Relaxed surfaces of MnAu5In (Cm)

Miller indices refer to the conventional cell with roughly a = 9.4 Å, b = 4.0 Å, c = 6.6 Å, beta = 97.6°. A slab's termination, or an adsorbate's site, needn't be the most stable one. Unless it was free, the lattice is the bulk crystal's, which may come from another functional.

A (112) slab (15 Au, 3 In and 3 Mn atoms, net moment 13.7 μB), relaxed in r2SCAN with the first 7 atoms held:
21
Lattice="5.0336 0 0 2.5273 10.0465 0 0 0 19.5086" pbc="T T F"
Au 6.338 5.236 9.646
Au 3.812 3.848 9.688
Au 3.816 6.717 9.687
Mn 1.438 2.427 9.783
In 6.414 8.178 9.758
Au 4.045 1.02 9.862
Au 3.99 9.658 9.853
Au 5.381 6.364 7.118
Au 2.864 7.76 7.077
Au 5.403 9.2 7.132
In 0.369 0.635 7.165
Au 5.47 3.551 7.328
Mn 2.914 4.98 7.328
Au 2.871 2.102 7.401
Au 2.394 1.353 12.246
Au 4.947 2.742 12.174
Au 2.372 4.209 12.19
Mn 7.524 9.977 12.249
In 4.904 5.696 12.366
Au 2.452 7.188 12.363
Au 5.027 8.594 12.399

A (112) slab with H added as an adsorbate (15 Au, 1 H, 3 In and 3 Mn atoms, net moment 13.6 μB), relaxed in r2SCAN with the first 14 atoms held:
22
Lattice="5.0336 0 0 -2.5062 10.0465 0 0 0 19.5086" pbc="T T F"
In -0.129 5.696 5.892
Au 2.452 7.188 5.896
Au -0.006 8.594 5.859
Au 2.394 1.353 6.012
Mn 2.491 9.977 6.009
Au -0.086 2.742 6.085
Au 2.372 4.209 6.069
Au 4.045 1.02 8.396
Au -1.044 9.658 8.406
Mn 1.438 2.427 8.476
In 1.381 8.178 8.501
Au 3.812 3.848 8.57
Au 1.304 5.236 8.612
Au -1.218 6.717 8.571
Au 2.841 2.088 10.873
Au 0.406 3.477 10.914
Mn 2.884 4.946 10.918
In 0.333 0.604 11.101
Au 0.359 9.195 11.072
Au 0.264 6.293 11.197
Au 2.937 7.806 11.297
H 1.928 6.416 11.936

A (112) slab with CO added as an adsorbate (15 Au, 1 C, 3 In, 3 Mn and 1 O atoms, net moment 12.9 μB), relaxed in r2SCAN with the first 14 atoms held:
23
Lattice="5.0336 0 0 -2.5062 10.0465 0 0 0 19.5086" pbc="T T F"
In -0.129 5.696 5.892
Au 2.452 7.188 5.896
Au -0.006 8.594 5.859
Au 2.394 1.353 6.012
Mn 2.491 9.977 6.009
Au -0.086 2.742 6.085
Au 2.372 4.209 6.069
Au 4.045 1.02 8.396
Au -1.044 9.658 8.406
Mn 1.438 2.427 8.476
In 1.381 8.178 8.501
Au 3.812 3.848 8.57
Au 1.304 5.236 8.612
Au -1.218 6.717 8.571
Au 2.874 2.119 10.863
Au 0.441 3.566 10.897
Mn 2.913 5.011 10.894
In 0.368 0.689 11.129
Au 0.381 6.429 11.074
Au 2.879 7.864 11.127
Au 0.366 9.263 11.145
C 3.036 5.291 12.912
O 3.089 5.412 14.041

A (112) slab (15 Au, 3 In and 3 Mn atoms, net moment 13.5 μB), relaxed in r2SCAN with the first 14 atoms held:
21
Lattice="5.0336 0 0 -2.5062 10.0465 0 0 0 19.5086" pbc="T T F"
In -0.129 5.696 5.892
Au 2.452 7.188 5.896
Au -0.006 8.594 5.859
Au 2.394 1.353 6.012
Mn 2.491 9.977 6.009
Au -0.086 2.742 6.085
Au 2.372 4.209 6.069
Au 4.045 1.02 8.396
Au -1.044 9.658 8.406
Mn 1.438 2.427 8.476
In 1.381 8.178 8.501
Au 3.812 3.848 8.57
Au 1.304 5.236 8.612
Au -1.218 6.717 8.571
Au 2.876 2.134 10.87
Au 0.441 3.579 10.938
Mn 2.922 5.014 10.913
In 0.373 0.685 11.121
Au 0.372 6.405 11.113
Au 0.375 9.248 11.136
Au 2.88 7.812 11.166
